Relaxed point defects in GeSn2N4 (Fd-3m)

Each is one defect in a periodic cell, named by the atoms that it adds and removes. Nearby atoms may have rearranged, and its site needn't be the most stable one. Unless it was free, the lattice is the bulk crystal's, which may come from another functional.

Sn in place of one N atom (Ge12N47Sn25, charge +5), loosely relaxed in r2SCAN+rVV10:
84
Lattice="-8.7443 -4.3722 4.3722 -4.3722 4.3722 8.7443 -4.3722 8.7443 -4.3722" pbc="T T T"
Sn -4.387 6.492 -2.053
N -6.588 6.562 -2.087
Sn -6.629 8.72 -2.069
N -4.333 2.165 0.046
Sn -2.205 2.233 0.013
N -11.059 4.412 -0.002
Sn -8.668 4.357 0.008
N -6.547 4.408 0.059
N -8.881 6.542 0.108
Sn -6.507 6.557 0.067
N -4.367 6.601 0.053
N -6.55 8.718 0.058
Ge -13.009 4.496 0.461
Sn -11.121 6.32 1.034
Ge -7.631 1.091 1.105
Ge -7.641 9.874 1.113
N -4.347 0.052 2.14
Sn -10.896 0.019 2.204
N -8.742 -0.017 2.236
N -2.182 2.136 2.162
N -10.969 2.191 2.164
N -6.522 2.198 2.216
Sn -4.341 2.218 2.201
Sn -6.526 4.361 2.202
N -4.374 4.354 2.212
N -8.752 4.49 2.159
N -6.478 6.544 2.205
N -13.246 4.241 2.28
Sn -8.508 6.642 2.342
N -8.767 8.769 2.294
Ge -5.442 -1.063 3.181
Ge -9.854 3.326 3.268
Ge -5.392 7.69 3.309
Sn -6.577 2.202 4.327
Sn -4.347 4.39 4.349
N -8.686 -2.314 4.373
N -6.585 -0.122 4.446
N -10.891 -0.006 4.372
Sn -8.766 0.067 4.37
N -8.728 2.204 4.375
N -4.412 2.197 4.371
Sn -13.097 4.399 4.401
N -6.526 4.365 4.36
N -10.932 4.468 4.377
N -13.022 6.559 4.37
N -8.74 6.629 4.418
N -10.861 8.774 4.406
N -6.561 8.778 4.416
N -8.72 11.133 4.391
Sn -10.872 6.614 4.511
Sn -8.707 8.784 4.454
Ge -12.009 1.102 5.501
Ge -7.604 5.463 5.51
Ge -12.049 9.875 5.517
N -8.658 0 6.522
Sn -8.789 2.217 6.53
N -6.642 2.189 6.45
N -4.337 4.399 6.509
N -10.9 2.229 6.579
N -13.069 4.428 6.556
Sn -10.925 4.391 6.587
N -8.73 4.371 6.612
N -15.262 6.594 6.602
Sn -13.107 6.568 6.578
N -10.939 6.56 6.596
N -6.507 6.599 6.611
N -13.139 8.73 6.616
N -8.698 8.764 6.579
Sn -6.522 0.166 6.677
Ge -5.526 3.241 7.436
Ge -9.805 -1.105 7.638
Ge -9.819 7.652 7.692
N -10.917 0.017 8.735
Sn -10.909 2.19 8.736
N -8.719 2.241 8.715
N -10.903 4.359 8.741
Sn -8.766 4.399 8.749
N -13.119 6.601 8.75
N -13.064 2.179 8.764
N -6.318 4.399 8.766
Sn -15.245 6.538 8.764
Sn -10.902 -0.009 10.882
Sn -13.103 2.209 10.896
N -10.935 2.158 10.894

Sn in place of one N atom (Ge12N47Sn25, charge -1, atomic moments summing to 1.5 μB), loosely relaxed in r2SCAN+rVV10:
84
Lattice="-8.7443 -4.3722 4.3722 -4.3722 4.3722 8.7443 -4.3722 8.7443 -4.3722" pbc="T T T"
Sn -4.394 6.505 -2.159
N -6.572 6.56 -2.155
N -10.836 4.209 -0.188
N -4.378 2.191 0.03
Sn -2.241 2.234 -0.034
Sn -8.751 4.382 -0.015
N -6.586 4.409 0.022
N -8.71 6.551 0.001
Sn -6.546 6.568 -0.01
N -4.389 6.57 0.003
N -6.547 8.725 -0.018
Ge -12.633 4.838 0.461
Ge -7.63 1.11 1.076
Ge -7.615 9.858 1.065
Sn -11.266 6.334 1.828
Sn -10.887 0.038 2.208
N -8.731 0.024 2.185
N -4.38 0.034 2.166
Sn -2.248 -0.022 2.203
N -10.942 2.183 2.152
N -6.517 2.214 2.201
Sn -4.355 2.194 2.191
N -2.193 2.174 2.152
N -8.706 4.387 2.16
Sn -6.55 4.362 2.17
N -4.387 4.358 2.19
N -6.515 6.545 2.159
Sn -8.597 6.638 2.243
N -8.665 8.798 2.232
N -13.282 4.21 2.258
Ge -5.467 -1.077 3.274
Ge -9.822 3.283 3.272
Ge -5.411 7.675 3.263
N -8.908 -2.079 4.187
N -4.377 2.216 4.335
Sn -13.11 4.382 4.345
N -6.528 4.37 4.327
Sn -4.353 4.391 4.326
N -10.909 0.024 4.364
Sn -8.719 0.011 4.374
N -6.554 0.05 4.391
N -8.695 2.177 4.398
Sn -6.537 2.219 4.372
N -10.934 4.387 4.388
N -13.095 6.551 4.385
N -8.694 6.594 4.4
Sn -8.672 8.727 4.423
N -6.513 8.747 4.397
N -10.862 8.798 4.43
N -8.675 10.823 4.42
Sn -10.853 6.638 4.497
Ge -12.018 1.11 5.465
Ge -7.617 5.465 5.476
Ge -12.028 9.86 5.479
N -4.313 4.433 6.416
N -8.704 0.051 6.54
N -13.072 4.409 6.509
Sn -10.924 4.362 6.543
N -15.25 6.559 6.522
Sn -13.104 6.569 6.548
N -6.549 6.6 6.546
N -13.112 8.726 6.547
N -10.893 2.214 6.577
Sn -8.721 2.22 6.556
N -6.524 2.304 6.569
N -8.767 4.37 6.566
N -10.935 6.544 6.579
N -8.698 8.747 6.581
Sn -6.428 0.239 6.667
Ge -9.82 -1.076 7.626
Ge -9.832 7.676 7.683
Ge -5.34 3.423 7.755
N -10.928 0.033 8.714
N -13.064 2.19 8.716
Sn -10.902 2.194 8.739
N -8.758 2.218 8.716
N -10.904 4.359 8.706
Sn -8.769 4.392 8.741
Sn -15.254 6.503 8.699
N -13.091 6.57 8.705
N -6.679 4.433 8.781
Sn -10.891 -0.022 10.846
Sn -13.129 2.233 10.853
N -10.942 2.174 10.901

Sn in place of one N atom (Ge12N47Sn25, charge -3), loosely relaxed in r2SCAN+rVV10:
84
Lattice="-8.7443 -4.3722 4.3722 -4.3722 4.3722 8.7443 -4.3722 8.7443 -4.3722" pbc="T T T"
N -6.55 6.566 -2.156
Sn -4.392 6.501 -2.143
N -10.826 4.204 -0.168
N -8.669 6.542 -0.086
N -4.378 2.188 0.03
Sn -2.236 2.235 -0.016
Sn -8.752 4.386 0.003
N -6.583 4.404 0.022
Sn -6.553 6.569 -0.01
N -4.398 6.562 0.023
N -6.552 8.722 -0.003
Ge -12.596 4.873 0.517
Ge -7.63 1.112 1.095
Ge -7.612 9.857 1.093
Sn -11.211 6.372 1.9
Sn -10.891 0.025 2.222
N -8.738 0.026 2.2
N -4.366 0.035 2.162
Sn -2.24 -0.022 2.219
N -10.949 2.168 2.164
N -6.497 2.216 2.194
Sn -4.355 2.188 2.203
N -2.202 2.168 2.16
N -8.673 4.296 2.171
Sn -6.558 4.354 2.178
N -4.389 4.356 2.206
N -6.538 6.533 2.166
Sn -8.645 6.623 2.228
N -8.645 8.818 2.247
N -13.28 4.205 2.288
Sn -10.82 8.931 2.294
Ge -5.46 -1.075 3.272
Ge -9.819 3.261 3.294
Ge -5.436 7.669 3.274
N -8.904 -2.072 4.209
N -6.552 0.085 4.306
N -4.369 2.221 4.348
N -6.53 4.36 4.344
Sn -4.365 4.387 4.348
N -10.914 0.026 4.375
Sn -8.704 0.002 4.409
N -8.692 2.163 4.421
Sn -6.534 2.205 4.381
N -10.942 4.296 4.44
Sn -13.11 4.386 4.361
N -13.198 6.542 4.444
N -8.681 6.585 4.432
Sn -8.694 8.716 4.42
N -6.525 8.741 4.415
N -8.673 10.826 4.44
Sn -10.886 6.622 4.468
N -10.867 8.818 4.468
Ge -12.018 1.112 5.483
Ge -7.624 5.469 5.489
Ge -12.02 9.858 5.502
N -4.319 4.432 6.445
N -13.092 4.404 6.531
N -8.807 0.085 6.561
N -10.918 2.217 6.616
Sn -8.731 2.205 6.578
N -6.533 2.276 6.579
Sn -10.935 4.354 6.555
N -8.769 4.36 6.583
N -10.947 6.533 6.574
N -15.269 6.566 6.563
Sn -13.123 6.57 6.56
N -6.544 6.592 6.569
N -13.116 8.723 6.561
N -8.699 8.742 6.589
Ge -9.841 -1.075 7.653
Ge -9.839 7.669 7.677
Ge -5.329 3.42 7.784
N -10.951 0.034 8.747
N -13.083 2.188 8.735
N -8.765 2.221 8.744
N -10.906 4.355 8.724
Sn -8.765 4.387 8.748
Sn -15.257 6.501 8.721
N -13.09 6.562 8.715
Sn -10.91 2.188 8.758
N -6.668 4.432 8.794
Sn -10.894 -0.022 10.873
Sn -13.128 2.235 10.877
N -10.953 2.169 10.911

Sn in place of one N atom (Ge12N47Sn25, charge +2, atomic moments summing to 0.8 μB), loosely relaxed in r2SCAN+rVV10:
84
Lattice="-8.7443 -4.3722 4.3722 -4.3722 4.3722 8.7443 -4.3722 8.7443 -4.3722" pbc="T T T"
Sn -4.385 6.521 -2.144
N -6.601 6.567 -2.114
N -10.882 4.194 -0.175
N -4.386 2.176 0.028
Sn -2.255 2.223 -0.035
Sn -8.751 4.359 0.001
N -6.597 4.408 0.035
Sn -6.528 6.558 0.015
N -4.381 6.591 0.002
N -6.553 8.706 -0.018
N -8.892 6.543 0.116
Ge -12.603 4.856 0.55
Ge -7.633 1.086 1.075
Ge -7.612 9.859 1.064
Sn -11.025 6.57 1.344
N -4.372 0.033 2.146
N -10.942 2.194 2.147
Sn -10.884 0.043 2.212
N -8.729 0.001 2.206
Sn -2.241 -0.019 2.205
N -6.536 2.182 2.23
Sn -4.356 2.197 2.187
N -2.193 2.162 2.154
N -13.255 4.242 2.232
Sn -6.548 4.344 2.174
N -4.394 4.351 2.194
N -8.752 4.491 2.167
N -6.462 6.543 2.17
N -8.678 8.805 2.262
Sn -8.481 6.68 2.361
Sn -10.785 9.064 2.404
Ge -5.459 -1.085 3.189
Ge -9.837 3.309 3.253
Ge -5.379 7.688 3.28
N -8.911 -2.131 4.213
N -4.417 2.187 4.344
N -6.54 4.368 4.328
Sn -4.359 4.379 4.338
N -10.934 4.462 4.332
N -13.018 6.552 4.326
N -10.907 0.011 4.373
Sn -8.752 0.017 4.374
N -8.707 2.172 4.385
Sn -6.564 2.222 4.373
Sn -13.104 4.39 4.351
Sn -10.861 6.631 4.428
N -8.717 6.613 4.428
N -6.526 8.745 4.402
N -8.708 10.898 4.412
N -6.569 -0.159 4.494
N -10.864 8.788 4.461
Sn -8.683 8.76 4.476
Ge -12.025 1.103 5.466
Ge -7.617 5.458 5.496
Ge -12.053 9.867 5.508
N -8.6 -0.017 6.535
Sn -8.761 2.207 6.538
N -6.569 2.318 6.538
N -13.061 4.419 6.51
Sn -10.919 4.385 6.54
N -4.328 4.411 6.47
N -15.233 6.553 6.505
Sn -13.081 6.576 6.543
N -10.925 6.559 6.538
N -10.899 2.216 6.559
N -8.769 4.357 6.562
N -6.556 6.601 6.552
N -13.125 8.731 6.576
N -8.696 8.77 6.598
Ge -9.808 -1.097 7.615
Ge -5.413 3.376 7.685
Ge -9.84 7.666 7.673
N -10.93 0.012 8.705
N -13.065 2.175 8.732
Sn -10.913 2.185 8.731
N -8.757 2.203 8.703
N -10.902 4.35 8.704
Sn -8.757 4.38 8.725
Sn -15.255 6.489 8.686
N -13.093 6.572 8.716
N -6.623 4.411 8.775
Sn -10.9 -0.036 10.844
Sn -13.138 2.213 10.863
N -10.949 2.155 10.891

Sn in place of one N atom (Ge12N47Sn25, charge +4, atomic moments summing to 0.7 μB), loosely relaxed in r2SCAN+rVV10:
84
Lattice="-8.7443 -4.3722 4.3722 -4.3722 4.3722 8.7443 -4.3722 8.7443 -4.3722" pbc="T T T"
Sn -4.389 6.501 -2.057
N -6.586 6.582 -2.069
Sn -6.631 8.727 -2.073
N -11.048 4.359 -0.052
N -4.34 2.164 0.04
Sn -2.21 2.233 0.005
Sn -8.683 4.366 0.01
N -6.539 8.726 0.049
N -6.555 4.411 0.06
N -8.872 6.546 0.119
Sn -6.522 6.568 0.079
N -4.373 6.607 0.053
Ge -13.006 4.504 0.436
Ge -7.632 1.096 1.1
Sn -11.155 6.27 1.076
Ge -7.621 9.885 1.11
N -4.357 0.049 2.147
Sn -10.891 0.027 2.21
N -8.738 -0.014 2.231
N -2.19 2.14 2.159
N -10.968 2.193 2.161
N -6.526 2.2 2.216
Sn -4.349 2.219 2.195
Sn -6.542 4.364 2.21
N -4.382 4.358 2.206
N -8.764 4.491 2.165
N -6.499 6.548 2.213
N -13.244 4.251 2.262
N -8.727 8.807 2.294
Sn -10.868 8.869 2.335
Sn -8.543 6.663 2.369
Ge -5.452 -1.069 3.202
Ge -9.85 3.316 3.274
Ge -5.398 7.693 3.304
N -8.739 -2.292 4.332
Sn -6.567 2.18 4.333
Sn -4.351 4.384 4.346
N -10.893 -0.001 4.376
Sn -8.757 0.04 4.375
N -8.724 2.189 4.38
N -4.401 2.201 4.362
N -6.523 4.347 4.366
Sn -13.089 4.407 4.395
N -10.928 4.47 4.369
N -13.016 6.563 4.36
N -6.552 8.782 4.422
N -8.725 11.123 4.394
N -6.581 -0.111 4.458
Sn -10.85 6.635 4.458
N -8.7 6.624 4.458
N -10.861 8.816 4.45
Sn -8.703 8.785 4.463
Ge -12.012 1.107 5.498
Ge -7.594 5.458 5.519
Ge -12.045 9.892 5.534
N -8.651 -0.014 6.529
Sn -8.784 2.198 6.539
N -6.641 2.158 6.456
N -4.348 4.387 6.514
N -10.9 2.23 6.579
N -13.064 4.43 6.553
Sn -10.913 4.399 6.571
N -8.725 4.354 6.615
N -15.241 6.596 6.585
Sn -13.085 6.578 6.565
N -10.927 6.565 6.568
N -6.509 6.598 6.611
N -13.137 8.74 6.617
N -8.692 8.774 6.59
Ge -5.535 3.219 7.444
Ge -9.805 -1.106 7.635
Ge -9.826 7.658 7.686
N -10.922 0.021 8.729
Sn -10.913 2.197 8.737
N -8.728 2.242 8.723
N -10.904 4.363 8.733
Sn -15.244 6.538 8.749
N -13.11 6.603 8.743
N -13.069 2.176 8.76
Sn -8.762 4.394 8.75
N -6.342 4.386 8.764
Sn -10.901 -0.013 10.874
Sn -13.113 2.208 10.892
N -10.942 2.157 10.896

Sn in place of one N atom (Ge12N47Sn25, charge -2, atomic moments summing to 0.8 μB), loosely relaxed in r2SCAN+rVV10:
84
Lattice="-8.7443 -4.3722 4.3722 -4.3722 4.3722 8.7443 -4.3722 8.7443 -4.3722" pbc="T T T"
Sn -4.399 6.498 -2.139
N -6.575 6.555 -2.144
N -10.827 4.203 -0.17
N -4.375 2.187 0.037
Sn -2.234 2.234 -0.014
Sn -8.75 4.379 0.002
N -6.586 4.411 0.024
N -8.728 6.549 0.009
Sn -6.564 6.574 0.005
N -4.401 6.565 0.024
N -6.551 8.722 -0.005
Ge -12.618 4.842 0.495
Ge -7.631 1.109 1.094
Ge -7.623 9.846 1.086
Sn -11.248 6.372 1.864
Sn -10.892 0.028 2.221
N -8.74 0.025 2.195
N -4.371 0.029 2.171
Sn -2.244 -0.027 2.214
N -10.949 2.179 2.164
N -6.507 2.222 2.194
Sn -4.356 2.185 2.206
N -2.198 2.165 2.164
N -8.684 4.351 2.176
Sn -6.544 4.355 2.174
N -4.385 4.352 2.208
N -6.527 6.536 2.176
N -8.66 8.788 2.246
N -13.283 4.203 2.286
Sn -8.621 6.606 2.284
Sn -10.829 8.93 2.284
Ge -5.479 -1.065 3.277
Ge -9.823 3.275 3.29
Ge -5.424 7.672 3.281
N -8.9 -2.074 4.213
N -6.564 0.09 4.315
N -6.528 4.363 4.342
Sn -4.361 4.384 4.347
N -10.918 0.025 4.373
Sn -8.718 0.012 4.395
N -8.7 2.176 4.412
Sn -6.542 2.212 4.376
N -4.376 2.215 4.351
Sn -13.111 4.379 4.363
N -10.937 4.351 4.429
N -13.105 6.549 4.386
N -8.667 6.585 4.446
Sn -8.694 8.73 4.419
N -6.527 8.743 4.413
N -8.677 10.831 4.436
Sn -10.829 6.606 4.492
N -10.867 8.788 4.453
Ge -12.02 1.11 5.481
Ge -7.606 5.456 5.507
Ge -12.026 9.846 5.49
N -4.32 4.428 6.443
N -8.798 0.09 6.549
N -13.088 4.411 6.528
N -15.257 6.555 6.539
Sn -13.108 6.574 6.549
N -10.919 2.221 6.605
Sn -8.737 2.212 6.571
N -6.538 2.271 6.575
Sn -10.939 4.355 6.569
N -8.771 4.363 6.585
N -10.936 6.535 6.586
N -6.54 6.593 6.573
N -13.118 8.722 6.562
N -8.7 8.743 6.586
Ge -9.836 -1.065 7.634
Ge -9.833 7.672 7.689
Ge -5.345 3.409 7.767
N -10.942 0.029 8.743
N -13.076 2.187 8.738
N -8.762 2.215 8.737
N -10.905 4.352 8.728
Sn -15.252 6.498 8.715
N -13.089 6.565 8.713
Sn -10.907 2.185 8.757
Sn -8.766 4.384 8.752
N -6.67 4.428 8.792
Sn -10.898 -0.027 10.87
Sn -13.126 2.234 10.879
N -10.949 2.165 10.915

One N vacancy (Ge26N103Sn52, charge +3), relaxed in r2SCAN+rVV10:
181
Lattice="13.1165 4.3722 0 4.3722 0 13.1165 0 -13.1165 4.3722" pbc="T T T"
Ge 9.837 1.092 1.09
Sn 2.194 -4.367 2.185
N 4.35 -4.392 2.206
N 2.158 -2.192 2.155
N 6.567 -2.156 2.206
Sn 8.748 -2.185 2.193
N 10.913 -2.202 2.174
Sn 6.579 -0.014 2.173
N 8.728 -0.02 2.207
N 13.144 0.005 2.166
N 4.347 0.103 2.168
Sn 13.101 2.142 2.193
N 10.946 2.204 2.212
Ge 7.638 -5.455 3.28
Ge 3.269 -1.077 3.267
Ge 12.02 -1.092 3.282
N 13.061 -6.566 4.323
N 2.205 -4.382 4.348
N 6.579 -0.008 4.34
N 2.168 0.106 4.346
N 13.111 2.233 4.346
N 6.569 -8.774 4.356
Sn 8.738 -8.743 4.369
N 10.913 -8.722 4.393
N 8.741 -6.577 4.398
Sn 2.174 -6.532 4.359
N 4.339 -6.535 4.357
Sn 10.88 -6.548 4.357
Sn 4.371 -4.356 4.368
N 10.968 -4.394 4.368
Sn 13.126 -4.371 4.386
N 6.529 -4.342 4.394
N 4.384 -2.182 4.381
Sn 6.559 -2.18 4.372
N 8.725 -2.159 4.354
N 13.14 -2.212 4.397
Sn 8.756 0.006 4.369
N 10.921 0.029 4.396
N 8.783 2.176 4.399
Sn 10.944 2.194 4.386
N 4.346 -10.946 4.47
N 2.169 -8.767 4.471
Ge 0.754 -12.363 5.124
Ge 5.491 -7.617 5.437
Ge 9.834 -3.274 5.468
Ge 5.495 1.072 5.489
Ge 14.211 1.102 5.462
N 6.607 -10.945 6.541
N 13.064 -8.796 6.55
N 8.755 -8.707 6.537
N 10.922 -6.582 6.531
N 2.167 -6.503 6.541
N 13.214 -4.391 6.543
N 4.397 -4.33 6.533
N 6.537 -2.192 6.532
Sn 13.099 -2.158 6.545
N 8.768 0.027 6.531
N 10.916 2.174 6.541
Sn 4.55 -10.868 6.615
N 4.358 -8.752 6.615
Sn 10.887 -8.757 6.566
Sn 2.242 -8.56 6.616
N 6.573 -6.53 6.579
Sn 8.745 -6.542 6.564
Sn 6.559 -4.356 6.558
N 8.723 -4.385 6.58
N 2.206 -2.151 6.566
Sn 4.376 -2.173 6.553
N 10.957 -2.17 6.579
N 4.338 -0.007 6.57
Sn 10.927 0.01 6.563
N 13.095 -0.008 6.577
Sn 15.287 4.364 6.578
Ge 12.032 -5.468 7.643
Ge 7.66 -1.09 7.641
Ge 7.689 -9.818 7.675
Ge 3.297 -5.413 7.667
N 4.359 -10.867 8.73
N 2.243 -8.752 8.731
N 10.971 -8.749 8.719
Sn 13.126 -8.725 8.743
N 13.215 -6.567 8.721
N 8.729 -6.529 8.724
N 6.582 -4.381 8.721
Sn 8.75 -4.362 8.745
N 4.348 -2.158 8.719
Sn 10.931 -2.182 8.747
N 13.1 -2.164 8.712
Sn 4.369 0.001 8.741
N 6.535 0.028 8.743
N 10.95 -0.018 8.726
Sn 13.113 0.012 8.743
Sn 15.301 2.192 8.746
Sn 4.411 -8.699 8.781
N 6.553 -8.712 8.77
N 4.397 -6.555 8.768
Sn 6.571 -6.535 8.753
N 10.925 -4.354 8.758
N 8.769 -2.197 8.767
N 15.279 0.037 8.768
N 13.135 2.175 8.763
Sn 2.243 -10.866 8.924
Ge 9.84 -7.643 9.837
Ge 5.462 -3.276 9.83
Ge 9.834 1.095 9.836
Ge 14.178 -3.249 9.864
N 6.58 -10.903 10.946
Sn 8.752 -10.924 10.933
N 4.399 -8.713 10.924
Sn 6.577 -8.73 10.943
N 13.138 -8.714 10.904
N 6.541 -6.573 10.911
Sn 4.38 -6.542 10.944
N 10.957 -6.533 10.943
Sn 10.931 -4.367 10.932
N 8.77 -4.344 10.913
N 6.585 -2.169 10.943
Sn 8.757 -2.18 10.933
N 10.917 -2.204 10.911
N 15.322 -2.166 10.949
N 4.391 0.022 10.915
Sn 6.565 -0.017 10.881
N 13.135 0.024 10.908
Sn 15.299 0.003 10.931
Sn 13.112 2.19 10.923
N 15.271 2.162 10.903
N 8.733 -8.76 10.951
Sn 13.098 -6.566 10.955
N 15.283 -6.568 10.981
N 4.348 -4.384 10.952
N 13.101 -4.399 10.952
N 8.718 -0.009 10.968
N 10.936 2.21 10.956
Ge 12.019 -9.832 12.029
Ge 7.661 -5.47 12.021
Ge 12.029 -1.093 12.023
Ge 16.37 3.259 12.002
Ge 3.295 -9.807 12.063
N 4.404 -10.947 13.13
Sn 6.569 -10.923 13.119
N 8.725 -10.908 13.097
N 6.582 -8.763 13.101
N 15.321 -8.759 13.101
Sn 8.749 -8.744 13.121
N 10.91 -8.716 13.14
N 8.766 -6.58 13.138
N 4.35 -6.54 13.103
Sn 10.924 -6.55 13.127
N 13.089 -6.532 13.104
Sn 4.368 -4.377 13.115
N 6.538 -4.371 13.14
N 10.951 -4.387 13.098
Sn 13.115 -4.369 13.13
N 4.392 -2.201 13.136
Sn 6.566 -2.234 13.096
N 13.137 -2.204 13.141
Sn 15.3 -2.178 13.124
N 8.719 -2.146 13.106
N 6.548 -0.054 13.06
Sn 8.742 0.011 13.126
N 10.902 0.025 13.138
N 15.324 -0.018 13.095
Sn 10.948 2.175 13.1
N 13.098 2.209 13.093
N 15.285 -4.34 13.155
Ge 5.467 -7.651 14.212
Ge 14.201 -7.648 14.213
Ge 9.835 -3.278 14.21
N 6.531 -10.959 15.295
Sn 4.358 -10.922 15.263
N 4.362 -8.768 15.345
N 13.091 -8.763 15.327
N 8.755 -8.731 15.297
Sn 10.927 -8.738 15.301
Sn 8.744 -6.559 15.303
N 10.903 -6.576 15.29
N 6.58 -6.547 15.332
N 15.317 -6.529 15.319
Sn 15.305 -4.357 15.316
N 13.137 -4.346 15.293
Ge 7.641 -9.845 16.405

One N vacancy (Ge26N103Sn52, charge +2, atomic moments summing to 0.6 μB), relaxed in r2SCAN+rVV10:
181
Lattice="13.1165 4.3722 0 4.3722 0 13.1165 0 -13.1165 4.3722" pbc="T T T"
Ge 9.832 1.089 1.09
Sn 2.19 -4.378 2.19
N 4.35 -4.395 2.205
N 2.157 -2.204 2.156
N 6.566 -2.155 2.206
Sn 8.742 -2.183 2.188
N 10.909 -2.205 2.171
Sn 6.562 -0.001 2.184
N 8.72 -0.019 2.207
N 13.141 0.002 2.166
N 4.349 0.078 2.165
Sn 13.103 2.143 2.191
N 10.947 2.201 2.21
Ge 7.64 -5.459 3.276
Ge 3.267 -1.087 3.267
Ge 12.022 -1.099 3.283
N 13.064 -6.567 4.322
N 6.58 -0.016 4.347
N 2.165 0.079 4.349
N 13.106 2.222 4.346
N 4.349 -10.951 4.447
N 2.166 -8.768 4.448
N 6.572 -8.769 4.35
Sn 8.736 -8.746 4.367
N 10.908 -8.726 4.392
Sn 2.187 -6.554 4.372
N 8.744 -6.579 4.394
Sn 10.885 -6.554 4.356
N 4.348 -6.536 4.351
N 2.206 -4.394 4.353
Sn 4.371 -4.364 4.368
N 10.963 -4.399 4.36
Sn 13.122 -4.373 4.38
N 6.531 -4.346 4.391
N 4.384 -2.193 4.383
Sn 6.558 -2.183 4.371
N 8.725 -2.164 4.352
N 13.143 -2.216 4.396
Sn 8.752 0.001 4.37
N 10.919 0.023 4.393
N 8.774 2.17 4.395
Sn 10.938 2.189 4.381
Ge 0.824 -12.294 5.195
Ge 5.49 -7.622 5.447
Ge 9.837 -3.278 5.466
Ge 5.493 1.078 5.488
Ge 14.212 1.095 5.462
N 6.557 -10.944 6.544
N 8.749 -8.716 6.536
N 2.172 -6.557 6.543
N 10.915 -6.588 6.528
N 13.192 -4.393 6.538
N 4.393 -4.342 6.533
N 6.536 -2.199 6.533
N 8.771 0.021 6.532
N 10.917 2.168 6.538
Sn 4.455 -10.878 6.608
Sn 10.887 -8.76 6.564
N 13.065 -8.796 6.551
Sn 2.235 -8.659 6.609
N 4.379 -8.735 6.603
N 6.581 -6.526 6.581
Sn 8.743 -6.548 6.562
Sn 6.559 -4.361 6.558
N 8.725 -4.387 6.579
N 2.205 -2.152 6.565
Sn 4.372 -2.183 6.553
N 10.962 -2.174 6.577
Sn 13.115 -2.177 6.554
N 4.345 -0.017 6.572
Sn 10.933 0.001 6.559
N 13.1 -0.019 6.576
Sn 8.753 2.188 6.561
Ge 12.027 -5.473 7.641
Ge 7.659 -1.095 7.642
Ge 7.666 -9.828 7.667
Ge 3.289 -5.44 7.66
N 10.964 -8.757 8.718
Sn 13.122 -8.733 8.744
N 13.192 -6.574 8.722
N 8.73 -6.533 8.725
N 6.583 -4.384 8.722
Sn 8.75 -4.366 8.744
N 4.346 -2.165 8.72
Sn 10.933 -2.185 8.745
N 13.097 -2.165 8.718
Sn 4.369 -0.004 8.737
N 6.536 0.021 8.744
N 10.95 -0.02 8.724
Sn 13.114 0.006 8.743
Sn 15.297 2.19 8.74
Sn 2.236 -10.878 8.825
N 4.38 -10.882 8.751
N 2.232 -8.734 8.751
Sn 4.403 -8.71 8.771
N 6.552 -8.713 8.772
N 4.399 -6.559 8.771
Sn 6.569 -6.541 8.751
N 10.922 -4.356 8.758
N 8.769 -2.201 8.765
N 15.279 0.029 8.763
N 13.133 2.17 8.763
Ge 9.841 -7.646 9.837
Ge 5.461 -3.28 9.831
Ge 9.837 1.092 9.836
Ge 14.191 -3.252 9.862
N 4.403 -8.714 10.921
Sn 6.575 -8.736 10.939
N 13.14 -8.716 10.903
Sn 15.298 -8.742 10.933
N 6.542 -6.576 10.912
Sn 13.115 -6.557 10.937
N 15.288 -6.568 10.928
Sn 4.379 -6.548 10.942
N 10.962 -6.535 10.942
Sn 10.932 -4.371 10.931
N 8.77 -4.348 10.912
N 6.583 -2.172 10.946
Sn 8.755 -2.184 10.931
N 10.914 -2.205 10.91
N 4.39 0.018 10.909
Sn 6.562 -0.018 10.886
N 13.134 0.022 10.908
Sn 15.3 0.004 10.93
Sn 13.108 2.185 10.927
N 15.271 2.163 10.902
N 6.589 -10.906 10.953
N 8.734 -8.764 10.951
N 4.349 -4.388 10.952
N 13.098 -4.394 10.952
N 15.324 -2.159 10.956
N 8.718 -0.015 10.963
N 10.936 2.207 10.959
Ge 3.288 -9.819 12.037
Ge 12.023 -9.834 12.024
Ge 7.66 -5.473 12.021
Ge 12.024 -1.092 12.024
Ge 16.376 3.26 12.006
N 4.398 -10.951 13.122
Sn 6.567 -10.928 13.115
N 8.727 -10.912 13.097
N 6.583 -8.766 13.1
N 15.321 -8.761 13.092
Sn 8.749 -8.747 13.12
N 10.911 -8.722 13.137
N 8.769 -6.583 13.136
Sn 10.931 -6.556 13.118
N 4.35 -6.542 13.103
N 13.096 -6.535 13.095
Sn 4.368 -4.38 13.115
N 6.538 -4.374 13.141
N 10.95 -4.391 13.097
Sn 13.114 -4.37 13.124
N 15.283 -4.346 13.144
N 4.392 -2.207 13.136
Sn 6.565 -2.234 13.1
N 8.719 -2.154 13.102
N 13.135 -2.205 13.139
Sn 15.299 -2.18 13.122
N 6.55 -0.054 13.064
Sn 8.743 0.005 13.122
N 10.902 0.025 13.141
N 15.322 -0.018 13.096
Sn 10.933 2.183 13.114
N 13.091 2.206 13.096
Ge 5.468 -7.654 14.211
Ge 14.202 -7.653 14.206
Ge 9.836 -3.281 14.21
N 6.528 -10.963 15.287
Sn 4.357 -10.927 15.261
N 4.358 -8.772 15.337
N 13.092 -8.766 15.322
N 8.757 -8.732 15.292
Sn 10.928 -8.742 15.3
N 6.581 -6.551 15.333
Sn 8.745 -6.561 15.3
N 10.907 -6.578 15.283
N 15.316 -6.534 15.317
Sn 15.302 -4.363 15.308
N 13.135 -4.347 15.288
Ge 7.64 -9.849 16.399
